Relaxed point defects in ScC (Fm-3m)

Each is one defect in a periodic cell, named by the atoms that it adds and removes. Nearby atoms may have rearranged, and its site needn't be the most stable one. Unless it was free, the lattice is the bulk crystal's, which may come from another functional.

One interstitial He atom (C8HeSc8), relaxed in r2SCAN with the lattice free:
17
Lattice="-4.7091 0.0011 4.7095 -0.0027 4.7075 4.7079 -4.7072 4.7072 0.003" pbc="T T T"
Sc -2.337 2.312 0.071
Sc -4.742 4.718 0.073
Sc -4.707 2.348 2.409
C -2.35 2.324 2.386
Sc -7.044 4.718 2.375
C -4.731 4.705 2.386
Sc -2.374 4.681 2.41
Sc -4.743 7.019 2.375
Sc -4.707 4.682 4.742
Sc -7.081 7.056 4.746
C -4.731 2.325 4.766
C -2.35 4.705 4.767
C -7.006 4.755 4.82
C -4.777 6.984 4.813
C -4.784 4.756 7.042
C -7.012 6.984 7.049
He -8.248 8.237 8.284
